Relaxed structures: amorphous SiO2/HfO2 with an oxide layer of 75% La and 25% Ce

Each slab has the added oxide between SiO2 below and HfO2 above. Learned potentials melted, quenched and relaxed it. DFT then relaxed only its middle, for up to 12 steps.

A slab (Ce2Hf24La6O109Si24), relaxed in r2SCAN:
165
Lattice="10.5 0 0 0 10.5 0 0 0 30" pbc="T T F"
O 6.786 10.088 5.472
O 1.712 0.873 5.6
O 9.535 0.22 5.677
O 4.285 0.281 5.665
O 4.627 8.132 5.731
O 7.779 2.079 6.031
O 3.583 2.873 6.024
O 4.343 5.45 5.979
O 2.183 6.984 6.047
Si 5.308 9.598 6.082
Si 8.001 0.454 6.21
Si 3.167 1.306 6.233
Si 0.483 0.132 6.412
Si 3.774 6.914 6.443
O 9.868 6.897 6.356
O 8.024 4.979 6.623
O 0.832 9.074 6.685
Si 4.42 4.039 6.807
Si 0.841 7.464 6.834
Si 7.532 3.424 6.955
O 5.934 3.531 7.013
Si 8.569 6.41 7.246
O 7.524 7.674 7.487
O 5.565 9.463 7.679
O 7.997 10.326 7.739
O 3.092 1.121 7.838
O 0.487 0.898 7.859
O 3.866 6.94 8.087
Si 7.041 9.083 8.241
O 8.294 2.97 8.306
O 3.903 4.361 8.321
O 1.005 6.893 8.358
Si 1.804 0.98 8.803
O 9.058 6.115 8.756
O 0.559 4.335 9.076
Si 3.947 5.738 9.194
Si 0.081 5.891 9.248
O 2.008 2.263 9.798
O 7.06 9.296 9.848
O 1.826 10.188 9.784
Si 8.514 2.644 9.868
O 5.397 5.789 9.932
O 10.001 2.029 10.024
Si 0.713 3.114 10.16
O 7.399 1.563 10.322
O 2.797 5.893 10.341
O 8.612 3.989 10.817
O 10.402 6.084 10.849
Si 7.099 0.069 10.909
Si 1.579 9.578 11.271
O 2.597 8.324 11.438
O 0.045 9.078 11.428
Si 5.395 5.457 11.532
Si 9.824 4.774 11.643
O 5.688 0.139 11.687
O 0.575 3.722 11.67
O 4.801 4.021 11.819
Si 2.829 6.744 11.768
O 8.25 10.215 11.996
O 4.463 6.693 12.146
O 6.83 5.66 12.192
O 8.327 7.68 12.209
O 1.942 0.195 12.392
Si 9.27 9.014 12.436
La 4.685 2.049 12.806
O 2.007 6.215 12.999
O 9.259 5.277 13.065
Si 8.009 6.331 13.053
La 5.577 8.758 13.271
Si 2.32 0.448 13.996
O 9.636 9.004 13.966
O 2.681 2.055 14.122
O 3.757 10.185 14.192
O 6.169 2.037 14.543
O 7.449 6.65 14.511
O 1.065 0.182 14.968
O 4.723 7.564 14.964
O 6.649 9.915 14.955
La 2.568 6.213 15.271
Si 7.013 0.946 15.438
O 4.502 4.93 15.361
O 8.63 1.088 15.634
Hf 6.017 6.181 15.84
La 0.857 2.414 16.004
Ce 9.757 9.586 16.062
O 2.653 8.097 16.607
La 4.512 9.469 16.594
La 4.532 2.993 16.655
O 1.972 4.297 16.661
O 10.414 7.897 16.676
O 6.256 1.071 16.897
O 2.624 1.307 16.925
O 6.542 4.653 17.023
O 6.095 7.542 17.275
O 0.509 10.075 18.322
Ce 1.601 7.99 18.439
O 0.618 2.675 18.453
O 8.348 9.748 18.526
O 0.454 6.051 18.572
O 3.137 6.078 18.578
O 5.817 2.733 18.741
O 8.353 2.702 18.69
O 3.179 9.817 18.696
O 5.82 9.779 18.733
O 3.206 2.886 18.789
Hf 1.764 4.488 18.84
O 8.101 6.255 18.813
Hf 1.941 1.027 18.896
Hf 7.155 4.368 18.909
Hf 6.964 1.012 18.97
Hf 7.102 8.101 18.958
O 5.554 4.755 20.113
Hf 9.701 9.827 20.139
Hf 9.748 2.708 20.195
Hf 9.658 6.21 20.176
O 5.54 7.804 20.191
O 0.208 8.049 20.196
Hf 4.481 2.819 20.3
Hf 4.185 6.279 20.275
Hf 4.427 9.715 20.266
O 0.381 1.004 20.414
O 0.336 4.418 20.386
O 5.585 1.011 20.489
O 8.3 0.952 20.618
O 3.085 1.032 20.652
O 3.015 4.524 20.709
O 8.332 4.454 20.672
O 3.045 8.019 20.677
O 8.273 8.097 20.676
O 4.197 2.762 22.344
O 9.448 2.758 22.34
O 4.198 6.261 22.342
O 9.447 6.257 22.341
O 4.197 9.759 22.343
O 9.446 9.757 22.341
O 1.669 2.758 22.539
O 6.92 2.758 22.538
O 1.669 6.26 22.538
O 6.918 6.258 22.536
O 1.669 9.76 22.538
O 6.918 9.758 22.536
Hf 2.781 1.01 22.827
Hf 8.031 1.008 22.823
Hf 2.782 4.511 22.827
Hf 8.032 4.508 22.823
Hf 2.783 8.01 22.826
Hf 8.031 8.009 22.823
Hf 0.194 2.758 23.927
Hf 5.446 2.758 23.928
Hf 0.194 6.257 23.926
Hf 5.445 6.257 23.927
Hf 0.195 9.757 23.927
Hf 5.446 9.757 23.927
O 4.148 1.011 24.301
O 6.59 1.008 24.349
O 9.397 1.011 24.298
O 1.338 4.508 24.349
O 4.148 4.515 24.302
O 6.59 4.507 24.349
O 9.398 4.51 24.299
O 4.148 8.011 24.302
O 6.591 8.007 24.346
O 9.398 8.009 24.298
O 1.34 1.008 24.351
O 1.34 8.008 24.35

A slab (Ce2Hf24La6O109Si24), relaxed in r2SCAN:
165
Lattice="10.5 0 0 0 10.5 0 0 0 29" pbc="T T F"
O 10.209 9.089 5.118
O 7.659 10.104 5.109
O 9.969 1.146 5.206
O 5.818 1.536 5.223
O 5.078 9.391 5.183
O 4.571 6.675 5.299
O 2.568 8.235 5.319
O 1.618 2.688 5.469
Si 9.177 10.267 5.639
Si 6.171 0 5.684
O 4.926 4.071 5.67
O 2.42 5.132 5.71
Si 4.148 8.184 5.773
Si 1.2 8.951 5.832
O 1.77 10.483 5.844
O 7.561 3.459 5.858
Si 0.911 1.338 5.975
Si 6.017 2.934 6.062
Si 4.015 5.354 6.087
Si 1.333 4.062 6.303
O 10.188 4.301 6.31
Si 8.727 3.839 6.947
O 0.701 8.116 7.137
O 6.209 0.022 7.314
O 9.097 10.41 7.279
O 4.386 8.223 7.395
O 0.667 1.459 7.574
O 5.759 2.565 7.633
O 4.184 5.686 7.696
O 1.819 3.884 7.825
O 8.077 5.046 7.808
O 8.884 2.545 7.92
Si 9.695 1.157 8.165
Si 5.887 1.155 8.424
Si 4.749 7.035 8.456
O 6.361 6.863 8.666
Si 0.97 7.788 8.671
O 1.005 6.152 8.907
Si 7.272 5.604 9.08
O 7.285 1.151 9.284
Si 1.36 4.564 9.272
O 10.151 8.41 9.439
O 2.191 8.55 9.405
O 10.019 0.615 9.632
O 4.758 1.046 9.603
O 6.206 4.591 9.772
O 4.256 7.252 9.934
O 0.213 3.63 10.015
O 8.359 6 10.207
O 2.54 4.618 10.391
Si 9.991 9.674 10.437
Si 3.061 8.041 10.674
Si 7.806 0.948 10.791
O 8.394 9.896 10.947
Si 4.978 1.442 11.198
O 8.714 2.186 11.291
Si 5.729 4.489 11.328
O 5.21 2.991 11.456
Si 10.095 3.129 11.498
O 6.411 0.729 11.646
O 3.815 9.123 11.555
O 2.36 6.96 11.658
O 0.435 9.662 11.682
Si 2.898 5.385 11.785
O 4.531 5.445 11.833
Si 8.423 5.62 11.787
O 9.586 4.562 12.125
O 3.772 1.032 12.175
O 7.011 4.915 12.209
O 0.499 2.417 12.604
O 8.583 6.995 12.597
Ce 6.895 8.72 12.608
Si 3.681 10.066 12.91
O 2.316 4.948 13.191
O 5.106 9.79 13.628
La 0.108 0.039 13.812
O 8.126 9.668 13.769
O 2.407 9.758 13.789
O 6.497 7.549 14.337
La 2.041 7.144 14.729
La 1.242 3.579 14.829
O 5.396 4.113 14.828
O 0.153 8.358 14.821
Ce 9.007 6.981 14.924
O 0.194 5.637 15.026
O 10.311 1.74 15.503
O 6.777 1.332 15.72
La 5.435 6.098 15.8
La 6.042 9.665 15.812
O 3.733 1.617 15.994
O 3.886 8.153 16.04
Hf 5.409 2.711 16.074
O 2.865 5.115 16.083
O 7.904 5.415 16.071
O 8.2 8.413 16.371
La 8.679 1.618 17.133
O 6.819 3.323 17.675
O 4.612 10.192 17.744
O 4.357 3.381 17.793
O 1.744 6.978 17.816
Hf 3.212 1.403 17.913
O 1.802 3.042 17.858
O 2.008 10.196 17.902
Hf 8.067 5 18.004
O 4.234 6.518 17.983
O 6.769 6.751 18.007
Hf 3.33 8.469 17.961
Hf 2.942 4.931 18.058
O 7.304 10.139 18.052
O 9.558 3.696 18.25
Hf 8.21 8.281 18.337
O 9.351 6.457 18.599
O 10.041 1.248 19.053
O 9.995 8.798 19.11
Hf 0.54 3.023 19.414
Hf 0.613 6.949 19.414
O 4.539 1.478 19.472
Hf 5.687 3.199 19.5
Hf 0.791 10.269 19.517
Hf 5.857 10.308 19.465
Hf 5.508 6.616 19.589
O 4.61 8.476 19.566
O 1.482 5.006 19.719
O 4.411 4.863 19.812
O 7.057 4.925 19.894
O 1.917 1.495 19.973
O 6.995 1.549 19.998
O 1.909 8.483 19.984
O 7.093 8.46 20.028
O 0.656 3.232 21.612
O 5.907 3.234 21.616
O 0.661 6.735 21.614
O 5.91 6.733 21.615
O 0.659 10.237 21.615
O 5.909 10.236 21.616
O 3.184 3.234 21.814
O 8.435 3.233 21.811
O 3.188 6.732 21.813
O 8.437 6.733 21.809
O 3.187 10.234 21.812
O 8.436 10.234 21.819
Hf 2.074 1.482 22.098
Hf 7.324 1.483 22.101
Hf 2.074 4.983 22.099
Hf 7.323 4.983 22.098
Hf 2.076 8.483 22.098
Hf 7.325 8.483 22.1
Hf 4.659 3.233 23.203
Hf 9.911 3.232 23.199
Hf 4.662 6.732 23.202
Hf 9.91 6.732 23.2
Hf 4.661 10.233 23.201
Hf 9.914 10.232 23.203
O 0.709 1.484 23.572
O 3.516 1.484 23.625
O 5.957 1.485 23.574
O 8.768 1.485 23.627
O 0.706 4.983 23.57
O 3.515 4.984 23.627
O 5.957 4.982 23.572
O 8.765 4.983 23.622
O 0.708 8.484 23.571
O 3.517 8.484 23.624
O 5.958 8.481 23.573
O 8.767 8.48 23.626

A slab (Ce2Hf24La6O109Si24), relaxed in r2SCAN:
165
Lattice="10.5 0 0 0 10.5 0 0 0 30" pbc="T T F"
O 7.376 3.233 5.208
O 6.539 0.26 5.616
Si 7.037 1.801 5.993
O 9.09 5.178 6.108
Si 7.638 4.477 6.249
O 6.461 5.6 6.162
O 8.537 1.467 6.521
O 4.227 7.091 6.622
O 10.352 9.984 6.577
O 5.668 2.308 6.733
O 6.605 8.215 6.681
O 0.634 2.072 6.801
O 10.481 7.232 6.836
Si 6.073 9.755 6.832
Si 5.798 6.813 6.991
O 4.453 9.65 6.97
Si 9.944 0.983 7.107
O 2.06 8.692 7.103
O 3.15 3.108 7.198
O 0.946 4.693 7.21
Si 10.15 5.696 7.233
Si 3.575 8.362 7.439
Si 0.469 8.68 7.353
Si 1.544 3.213 7.539
O 7.687 3.846 7.747
Si 4.573 2.698 7.859
O 6.627 10.364 8.248
O 5.784 6.479 8.598
O 9.738 0.863 8.708
O 9.519 5.755 8.727
O 4.537 1.378 8.815
O 5.279 3.87 8.773
O 0.088 8.867 8.935
O 3.736 7.984 9.028
O 1.504 2.949 9.127
Si 6.876 3.673 9.131
Si 5.978 0.838 9.38
O 6.949 2.109 9.642
Si 10.301 10.246 9.795
Si 8.657 5.848 10.108
O 7.545 4.631 10.21
Ce 5.582 7.707 10.213
O 1.079 0.583 10.37
O 7.718 7.16 10.373
Si 1.184 2.206 10.523
O 5.879 10.313 10.603
O 9.444 9.841 11.104
O 10.359 2.894 11.201
O 9.765 5.549 11.241
O 2.422 2.427 11.528
Si 10.23 4.261 12.134
O 3.868 4.466 12.198
Si 6.187 10.368 12.243
O 4.679 6.995 12.367
O 7.306 9.196 12.4
Si 8.951 9.276 12.575
O 4.792 9.597 12.616
Si 2.592 3.567 12.697
O 1.255 4.537 12.671
O 6.527 1.278 12.803
O 9.449 7.864 13.106
Si 4.589 5.499 13.207
O 9.155 4.137 13.31
Si 4.593 8.25 13.53
O 6.072 5.104 13.677
O 9.19 10.401 13.761
O 2.794 2.776 14.053
O 3.119 8.486 14.092
La 7.992 6.453 14.28
La 7.934 2.359 14.363
La 2.839 0.546 14.453
O 3.646 5.739 14.49
O 5.798 7.897 14.525
O 0.982 9.968 15.053
O 5.03 10.374 15.207
La 1.772 7.06 15.313
Si 9.933 10.378 15.299
O 5.729 2.519 15.524
O 7.941 4.394 15.739
O 9.588 1.379 15.772
O 9.7 6.547 16.052
Si 5.247 1.157 16.224
O 0.865 4.408 16.206
La 5.361 4.784 16.201
O 9.375 9.236 16.315
O 3.687 1.202 16.78
O 6.674 6.943 16.764
O 3.665 7.415 16.835
Ce 5.511 8.648 16.755
Hf 9.435 4.677 16.933
O 6.5 0.583 17.09
Si 1.805 4.045 17.466
O 3.311 4.663 17.489
O 1.234 7.525 17.655
Hf 9.688 7.816 17.683
O 1.558 2.524 17.988
O 9.242 3.213 18.304
O 6.136 4.897 18.317
O 8.824 5.853 18.53
O 7.88 8.423 18.5
Hf 2.857 6.686 18.619
O 1.222 5.061 18.654
O 1.359 0.157 18.794
O 4.982 2.175 18.763
O 4.844 10.014 18.764
O 8.597 0.432 18.925
Hf 3.21 1.216 18.883
Hf 10.272 1.53 18.996
Hf 6.877 6.649 19.049
Hf 6.673 1.175 19.08
O 4.909 7.246 19.073
O 10.167 8.367 19.721
O 7.238 2.767 20.111
La 5.006 4.011 20.114
O 2.811 8.098 20.067
O 2.855 2.709 20.204
Hf 8.68 4.215 20.221
Hf 8.407 9.351 20.314
Hf 4.831 8.919 20.405
Hf 1.321 9.42 20.378
O 10.342 2.805 20.499
Hf 1.452 4.137 20.479
O 3.055 5.468 20.623
O 6.739 8.088 20.645
O 7.032 5.44 20.744
O 3.216 0.05 20.754
O 6.63 0.09 20.76
O 10.2 0.174 20.855
O 10.254 5.357 20.903
O 1.48 4.242 22.478
O 4.974 4.243 22.476
O 8.476 4.248 22.472
O 1.474 9.494 22.474
O 4.982 9.495 22.473
O 8.473 9.496 22.475
O 1.476 1.518 22.674
O 4.979 1.519 22.668
O 8.477 1.523 22.659
O 1.479 6.768 22.67
O 4.977 6.77 22.666
O 8.476 6.771 22.667
Hf 3.226 0.406 22.957
Hf 6.729 0.403 22.957
Hf 10.224 0.406 22.958
Hf 3.227 5.653 22.962
Hf 6.725 5.655 22.957
Hf 10.226 5.657 22.957
Hf 1.476 2.991 24.062
Hf 4.978 2.988 24.059
Hf 8.476 2.99 24.054
Hf 1.477 8.24 24.058
Hf 4.978 8.24 24.057
Hf 8.476 8.24 24.058
O 3.226 4.281 24.436
O 6.725 4.28 24.427
O 10.225 4.283 24.429
O 3.227 9.533 24.426
O 6.726 9.532 24.433
O 10.221 9.533 24.43
O 3.228 1.84 24.485
O 6.731 1.839 24.482
O 10.222 1.842 24.485
O 3.228 7.092 24.485
O 6.725 7.089 24.484
O 10.226 7.091 24.483

A slab (Ce2Hf24La6O109Si24), relaxed in r2SCAN:
165
Lattice="10.5 0 0 0 10.5 0 0 0 30" pbc="T T F"
O 6.931 1.698 5.473
O 6.355 4.455 5.702
O 7.755 9.486 5.697
O 8.863 3.273 5.822
O 6.727 7.056 5.972
Si 7.271 3.165 6.117
O 9.401 7.14 6.059
Si 6.895 0.259 6.274
O 0.881 2.665 6.309
O 5.298 10.439 6.276
O 4.234 6.1 6.387
Si 8.002 7.991 6.358
Si 5.842 5.8 6.517
O 1.516 6.285 6.525
O 3.029 1.208 6.894
O 3.01 3.944 6.917
Si 10.006 3.238 6.959
Si 2.876 5.554 7.11
Si 10.464 6.344 7.066
Si 2.219 2.569 7.228
O 10.113 4.796 7.405
Si 4.367 0.51 7.48
O 7.133 3.147 7.729
O 7.339 0.576 7.833
O 8.03 8.326 7.943
O 6.109 5.636 8.105
O 9.803 2.257 8.277
O 5.075 1.674 8.382
O 4.183 9.731 8.442
O 10.271 7.116 8.489
Si 6.678 1.872 8.6
O 2.779 5.827 8.71
O 1.797 2.549 8.808
Si 8.895 7.682 9.148
Si 0.301 2.684 9.504
O 8.226 6.302 9.689
Ce 6.889 4.72 9.932
O 10.303 4.149 10.027
O 7.015 2.431 10.053
Si 4.095 9.608 10.069
O 4.468 4.221 10.222
Si 3.352 5.382 10.153
O 5.362 8.623 10.368
O 9.258 8.61 10.4
O 4.26 0.528 10.762
O 2.756 8.905 10.754
O 0.569 1.849 10.886
O 2.09 4.753 10.992
O 3.795 6.638 11.036
Si 0.488 4.957 11.294
La 3.363 2.373 11.4
Si 5.163 7.406 11.384
O 6.285 6.303 11.453
O 0.053 6.478 11.463
Si 9.88 7.987 11.782
O 0.594 9.017 12.16
Si 2.156 8.704 12.278
Si 0.077 2.308 12.412
O 7.811 4.386 12.545
O 9.048 1.996 12.594
O 0.312 3.93 12.555
O 8.829 7.912 12.946
O 5.157 8.075 12.899
O 6.562 2.141 12.999
O 3.083 9.75 13.149
O 2.245 7.355 13.235
Si 7.929 2.97 13.288
O 1.08 1.578 13.418
O 3.989 2.208 13.54
La 7.26 6.499 13.665
Si 4.46 9.234 13.806
Si 5.413 1.663 13.985
O 5.498 10.485 14.077
O 0.335 6.124 14.751
Si 1.696 6.992 14.763
O 8.303 3.014 14.891
Si 1.014 1.489 15.089
O 4.337 8.641 15.301
O 8.274 5.535 15.448
O 5.714 2.198 15.475
O 10.285 0.614 15.572
O 2.381 0.757 15.631
O 1.098 3.023 15.645
O 2.762 6.1 15.605
O 7.58 8.218 15.635
O 1.426 8.405 15.576
O 5.611 6.268 15.792
Ce 9.998 4.625 16.092
Hf 6.226 9.677 16.276
La 9.628 9.203 16.497
O 7.649 0.427 16.634
Hf 2.899 9.527 16.59
Hf 7.351 2.513 16.731
La 3.673 2.508 16.758
O 4.536 0.07 17.043
Hf 7.194 6.449 17.022
Hf 4.099 6.279 17.061
O 6.84 4.395 17.377
O 9.13 3.033 17.625
O 9.173 6.372 17.629
O 6.467 8.542 17.848
O 3.213 7.859 17.943
O 3.721 4.627 18.059
O 5.943 2.11 18.242
O 1.754 9.868 18.205
O 2.366 2.249 18.538
O 5.747 6.418 18.618
O 9.627 8.538 18.856
O 9.766 0.857 19.103
O 0.218 4.755 19.159
Hf 1.221 0.892 19.419
Hf 9.338 3.155 19.605
Hf 9.563 6.468 19.601
La 6.044 4.287 19.664
Hf 5.928 8.221 19.758
Hf 2.445 8.502 19.845
O 4.493 9.84 19.815
Hf 5.72 0.949 19.88
La 2.284 4.296 19.939
O 8.28 4.852 19.877
O 7.197 10.008 20.001
O 0.972 7.164 20.298
Hf 9.182 9.79 20.251
O 7.611 2.29 20.41
O 7.807 7.514 20.445
O 4.42 2.417 20.483
O 0.65 2.549 20.507
O 4.11 7.413 20.471
O 0.915 9.803 20.587
O 2.474 0.784 22.072
O 5.977 0.785 22.072
O 9.473 0.779 22.069
O 2.469 6.033 22.07
O 5.975 6.036 22.067
O 9.478 6.029 22.068
O 2.475 3.31 22.261
O 5.974 3.311 22.258
O 9.474 3.305 22.264
O 2.475 8.56 22.261
O 5.974 8.562 22.259
O 9.476 8.556 22.261
Hf 7.723 7.443 22.549
Hf 0.725 2.191 22.553
Hf 4.224 2.194 22.553
Hf 7.723 2.192 22.554
Hf 0.724 7.439 22.554
Hf 4.223 7.445 22.55
Hf 5.975 4.778 23.649
Hf 2.474 4.777 23.652
Hf 9.475 4.776 23.652
Hf 2.475 10.027 23.654
Hf 5.975 10.028 23.652
Hf 9.474 10.025 23.652
O 0.722 0.816 24.024
O 4.225 0.819 24.024
O 7.725 0.819 24.028
O 0.722 6.067 24.029
O 4.223 6.069 24.02
O 7.724 6.07 24.02
O 0.726 3.626 24.079
O 4.225 3.628 24.078
O 7.721 3.629 24.079
O 0.725 8.876 24.08
O 4.226 8.877 24.08
O 7.723 8.877 24.075

A slab (Ce2Hf24La6O109Si24), relaxed in r2SCAN:
165
Lattice="10.5 0 0 0 10.5 0 0 0 30" pbc="T T F"
O 0.493 5.216 5.358
O 2.573 7.153 5.545
O 10.473 7.84 5.8
O 10.097 2.412 5.961
Si 1.056 6.641 5.983
O 5.292 7.533 6.065
O 3.752 9.564 6.098
O 7.954 8.522 6.211
Si 0.107 3.94 6.35
O 7.368 5.939 6.425
Si 3.743 7.962 6.398
O 5.491 1.182 6.564
Si 6.806 7.455 6.681
O 10.063 10.273 6.688
O 2.925 1.389 6.836
Si 9.496 8.738 6.753
Si 4.159 0.345 6.99
O 8.011 1.134 7.098
Si 9.605 1.288 7.069
O 1.523 3.655 7.054
O 6.892 3.44 7.218
O 9.396 4.462 7.287
Si 6.64 1.864 7.495
Si 7.82 4.749 7.451
O 1.114 6.364 7.575
Si 2.595 2.684 7.727
O 3.906 3.559 8.046
O 3.295 7.754 7.962
O 6.683 7.696 8.293
O 9.544 8.254 8.314
O 5.128 5.672 8.514
O 4.412 10.347 8.526
O 10.08 1.79 8.563
Si 2.109 6.927 8.707
O 7.615 5.301 8.969
O 6.284 1.548 9.06
O 2.072 2.208 9.163
Si 4.027 4.717 9.167
Si 6.416 6.373 9.177
O 2.714 5.636 9.484
O 1.35 7.927 9.681
Si 5.192 0.574 9.782
Si 0.537 2.257 9.783
Si 10.223 7.964 9.784
O 10.339 3.694 10.203
O 9.882 6.46 10.321
O 4.022 1.411 10.623
O 4.417 4.012 10.551
O 6.334 6.431 10.788
O 0.449 1.093 10.892
O 10.013 9.14 10.901
O 5.896 10.246 10.924
Si 9.87 4.999 11.076
Si 3.69 2.819 11.361
O 2.136 3.198 11.613
O 8.382 4.881 11.686
Si 0.615 10.183 11.722
O 2.059 9.536 11.919
Si 6.961 5.573 12.058
O 0.425 5.033 12.325
La 8.014 0.284 12.632
O 6.013 4.428 12.621
O 4.251 2.564 12.853
O 4.431 7.828 12.868
La 4.403 10.445 12.925
Si 1.539 3.96 12.971
La 2.176 7.283 13.091
O 10.389 10.492 13.13
O 7.052 6.685 13.232
O 6.573 9.181 13.228
O 6.67 1.973 13.3
Si 5.639 3.175 13.603
O 2.597 4.992 13.623
Si 5.868 7.784 13.62
O 1.121 2.881 14.074
O 2.677 0.192 14.585
O 8.255 0.131 14.941
O 10.373 7.535 14.913
O 5.127 3.602 15.036
O 5.425 0.2 15.17
Ce 0.888 0.739 15.226
O 2.787 7.721 15.173
O 5.739 7.69 15.224
Si 6.919 0.403 15.838
La 2.997 3.874 15.868
La 8.12 7.708 15.865
Hf 1.185 7.508 16.308
La 4.287 9.123 16.524
O 6.984 1.792 16.648
O 1.579 2.127 16.713
O 1.655 5.606 16.73
O 7.583 5.703 16.687
O 1.387 9.482 16.75
O 6.95 9.611 16.898
O 2.76 7.643 18.336
O 2.757 3.909 18.436
O 5.325 3.872 18.384
O 0.257 7.44 18.351
O 8.078 7.749 18.378
O 5.313 0.367 18.515
Hf 6.513 2.179 18.514
Ce 6.791 5.674 18.509
O 5.412 7.772 18.462
O 0.168 0.484 18.6
O 2.716 0.482 18.565
O 0.26 4.003 18.632
Hf 1.468 2.213 18.78
Hf 1.562 5.636 18.776
Hf 1.548 9.335 18.853
Hf 6.827 9.333 18.991
O 7.918 3.501 19.072
O 7.792 0.739 19.208
Hf 4.125 3.962 20.046
Hf 4.127 7.519 20.036
Hf 9.406 7.492 19.981
Hf 4.071 0.514 20.118
Hf 9.461 4.114 20.12
Hf 9.457 0.361 20.16
O 3.01 5.76 20.177
O 8.314 5.816 20.159
O 2.877 2.263 20.327
O 2.984 9.222 20.344
O 8.284 9.144 20.433
O 5.47 2.227 20.486
O 10.485 2.225 20.519
O 5.473 5.738 20.474
O 0.304 5.806 20.506
O 0.284 9.191 20.501
O 5.508 9.255 20.587
O 4.337 0.492 22.212
O 9.588 0.489 22.208
O 4.337 3.996 22.214
O 9.589 3.991 22.204
O 4.337 7.492 22.215
O 9.586 7.49 22.205
O 1.617 0.489 22.411
O 6.867 0.488 22.398
O 1.619 3.987 22.408
O 6.868 3.989 22.399
O 1.618 7.49 22.41
O 6.864 7.486 22.406
Hf 0.505 2.238 22.693
Hf 5.752 2.238 22.689
Hf 0.505 5.739 22.69
Hf 5.75 5.736 22.697
Hf 0.504 9.238 22.693
Hf 5.752 9.238 22.692
Hf 3.091 0.488 23.799
Hf 8.338 0.486 23.79
Hf 3.09 3.988 23.8
Hf 8.34 3.986 23.789
Hf 3.09 7.489 23.801
Hf 8.341 7.485 23.791
O 1.945 2.239 24.225
O 4.387 2.242 24.166
O 7.194 2.236 24.213
O 9.636 2.241 24.164
O 1.944 5.739 24.22
O 4.387 5.739 24.176
O 7.195 5.734 24.219
O 9.636 5.736 24.161
O 1.946 9.239 24.224
O 4.389 9.241 24.17
O 7.196 9.239 24.213
O 9.637 9.235 24.164

A slab (Ce2Hf24La6O109Si24), relaxed in r2SCAN:
165
Lattice="10.5 0 0 0 10.5 0 0 0 30" pbc="T T F"
O 1.396 0.926 5.431
O 4.021 1.155 5.472
O 2.792 8.955 5.477
O 6.609 2.054 5.626
O 0.823 3.657 5.736
Si 2.76 0.124 5.891
O 9.337 1.757 5.878
O 4.261 6.503 5.928
O 4.731 3.863 6.001
Si 0.438 2.083 6.121
Si 5.057 2.26 6.159
O 1.676 6.366 6.325
Si 2.963 7.455 6.308
O 9.622 5.495 6.537
Si 7.914 2.068 6.631
Si 0.707 5.04 6.675
Si 5.08 5.308 6.726
O 6.716 5.609 6.739
O 8.079 3.522 7.335
Si 8.201 5.135 7.308
O 2.84 0.066 7.51
O 0.707 1.94 7.703
O 7.493 1.018 7.822
O 5.08 1.998 7.772
O 3.342 8.028 7.785
O 5.368 9.921 8.085
O 1.086 4.467 8.187
O 4.499 5.243 8.255
Si 3.788 9.513 8.278
Si 6.01 0.874 8.501
O 8.447 5.785 8.765
Si 0.792 3.009 8.906
O 9.887 3.361 9.638
O 2.084 2.8 9.831
O 3.246 9.552 9.824
Si 4.484 5.329 9.867
Si 9.129 4.819 9.997
O 6.007 0.949 10.12
O 5.153 3.929 10.467
O 3.069 5.569 10.518
O 5.565 6.462 10.454
O 0.962 0.679 10.58
O 7.814 4.191 10.718
Si 2.211 10.136 10.892
O 10.072 5.636 10.972
Si 1.835 1.981 11.194
Si 6.449 3.851 11.404
O 3.032 0.89 11.645
Si 6.341 0.826 11.724
O 1.593 8.986 11.844
O 7.692 10.428 11.864
Si 5.768 6.784 12.024
La 1.526 5.607 12.114
O 6.468 2.429 12.184
O 6.96 7.867 12.289
O 1.737 2.996 12.398
O 9.498 8.609 12.438
O 6.289 5.113 12.576
Si 7.983 9.082 12.745
O 5.297 0.216 12.788
O 4.49 7.199 12.856
Si 0.419 9.154 13.006
O 0.214 0.24 13.355
La 3.726 1.939 13.79
O 0.934 8.228 14.196
Si 6.081 4.799 14.298
O 1.368 4.991 14.333
O 7.703 9.364 14.324
O 4.763 3.923 14.37
La 5.151 8.857 14.454
Si 0.008 1.097 14.731
O 9.475 2.401 14.676
O 6.32 6.286 14.821
O 7.333 3.94 14.977
O 1.439 1.781 15.078
O 3.871 0.233 15.308
Si 8.206 2.743 15.704
O 9.99 0.1 15.889
O 7.4 1.399 16.023
Ce 0.762 4.115 15.972
O 9.861 5.918 16.133
Ce 0.577 7.612 16.314
Hf 7.974 9.983 16.396
O 6.263 8.958 16.499
O 2.287 5.929 16.818
La 7.562 6.155 16.809
La 2.461 0.682 17.014
O 8.888 3.436 17.019
O 9.031 8.358 17.087
O 5.082 6.356 17.196
O 1.938 8.886 17.229
O 2.107 3.097 17.277
Si 3.618 6.021 17.706
La 5.463 8.6 18.707
O 7.647 10.068 18.659
O 3.379 7.234 18.838
O 7.164 4.703 18.937
O 3.738 4.787 18.861
O 7.444 7.317 18.911
O 0.282 7.353 18.907
O 0.214 2.117 18.969
O 3.843 2.183 19
O 7.159 2.185 18.993
O 0.238 4.615 18.989
O 3.486 10.02 18.976
O 0.251 9.901 19.101
Hf 8.975 3.291 19.213
Hf 1.912 3.309 19.288
Hf 9.072 8.57 19.27
Hf 5.524 3.287 19.442
Hf 1.892 8.637 19.385
Hf 7.256 0.691 20.471
Hf 0.229 5.971 20.516
Hf 7.237 6.025 20.517
Hf 3.788 0.748 20.571
Hf 0.21 0.774 20.562
Hf 3.7 6.041 20.632
O 5.437 7.046 20.588
O 1.998 1.849 20.723
O 8.957 1.872 20.727
O 9.036 7.117 20.783
O 5.545 9.909 20.843
O 5.529 1.907 20.882
O 2.04 4.592 20.948
O 8.956 4.57 20.905
O 1.953 7.147 20.866
O 5.427 4.567 20.989
O 8.916 9.825 20.97
O 1.993 9.853 21.045
O 0.229 0.474 22.653
O 3.739 0.474 22.655
O 7.229 0.475 22.656
O 0.233 5.726 22.653
O 3.737 5.723 22.654
O 7.231 5.725 22.654
O 0.233 3.195 22.842
O 3.735 3.193 22.844
O 7.237 3.195 22.846
O 0.229 8.446 22.857
O 3.733 8.445 22.854
O 7.227 8.444 22.855
Hf 1.985 4.308 23.131
Hf 5.486 4.311 23.131
Hf 8.985 4.309 23.133
Hf 1.981 9.556 23.138
Hf 5.481 9.561 23.143
Hf 8.978 9.558 23.14
Hf 0.231 1.722 24.236
Hf 3.733 1.722 24.238
Hf 7.233 1.723 24.24
Hf 0.23 6.968 24.243
Hf 3.731 6.969 24.243
Hf 7.228 6.969 24.244
O 1.981 0.423 24.61
O 5.482 0.426 24.619
O 8.979 0.423 24.612
O 1.981 5.669 24.609
O 5.482 5.671 24.613
O 8.982 5.671 24.611
O 1.982 2.864 24.656
O 5.484 2.869 24.657
O 8.986 2.867 24.662
O 1.981 8.112 24.665
O 5.478 8.116 24.672
O 8.977 8.113 24.667
